Relaxed structures: Ag3SF

In Ag3SF, every S atom was replaced by Se or Te. Each began in the structure of Ag3SF, and the atoms and the lattice relaxed within its symmetry.

Ag3SF (R3), relaxed in PBEsol (our DFT code):
{"group": "R3", "cell": {"a": 6.085, "c": 8.667}, "sites": [["Ag", "9b", 0.0075, 0.278, 0.0115], ["F", "3a", 0, 0, 0.6331], ["S", "3a", 0, 0, 0.2181]]}

Ag3SF (R3), relaxed in PBEsol+D3 (SIESTA):
{"group": "R3", "cell": {"a": 5.883, "c": 8.717}, "sites": [["Ag", "9b", 0.061, 0.3764, 0.692], ["F", "3a", 0, 0, 0.5792], ["S", "3a", 0, 0, 0.2306]]}

Ag3SeF (R3), relaxed in PBEsol (our DFT code):
{"group": "R3", "cell": {"a": 6.292, "c": 8.488}, "sites": [["Ag", "9b", 0.0838, 0.3922, 0.6709], ["F", "3a", 0, 0, 0.6357], ["Se", "3a", 0, 0, 0.2374]]}

Ag3SeF (R3), relaxed in PBEsol+D3 (SIESTA) (doubtful: it relaxed to a cell whose proportions differ from the given one's by over 8%):
{"group": "R3", "cell": {"a": 6.348, "c": 7.71}, "sites": [["Ag", "9b", 0.1102, 0.3938, 0.6478], ["F", "3a", 0, 0, 0.6791], ["Se", "3a", 0, 0, 0.2633]]}

Ag3TeF (R3), relaxed in PBEsol (our DFT code):
{"group": "R3", "cell": {"a": 6.482, "c": 8.508}, "sites": [["Ag", "9b", 0.1043, 0.3912, 0.663], ["F", "3a", 0, 0, 0.6436], ["Te", "3a", 0, 0, 0.2532]]}

Ag3TeF (R3), relaxed in PBEsol+D3 (SIESTA) (doubtful: it relaxed to a cell whose proportions differ from the given one's by over 8%):
{"group": "R3", "cell": {"a": 6.521, "c": 7.65}, "sites": [["Ag", "9b", 0.1292, 0.3916, 0.6395], ["F", "3a", 0, 0, 0.6853], ["Te", "3a", 0, 0, 0.2821]]}

Ag3SeF (R3), held on the lattice of Ag3SF, relaxed in r2SCAN (our DFT code):
{"group": "R3", "cell": {"a": 6.124, "c": 8.908}, "sites": [["Ag", "9b", 0.084, 0.382, 0.6824], ["F", "3a", 0, 0, 0.6003], ["Se", "3a", 0, 0, 0.2383]]}

Ag3SeF (R3), held on the lattice of Ag3SF, relaxed in PBEsol (our DFT code):
{"group": "R3", "cell": {"a": 6.085, "c": 8.667}, "sites": [["Ag", "9b", 0.0858, 0.385, 0.6806], ["F", "3a", 0, 0, 0.6018], ["Se", "3a", 0, 0, 0.2421]]}

Ag3SeF (R3), held on the lattice of Ag3SF, relaxed in PBEsol+D3 (SIESTA):
{"group": "R3", "cell": {"a": 5.893, "c": 8.692}, "sites": [["Ag", "9b", 0.1026, 0.3641, 0.6901], ["F", "3a", 0, 0, 0.5614], ["Se", "3a", 0, 0, 0.254]]}
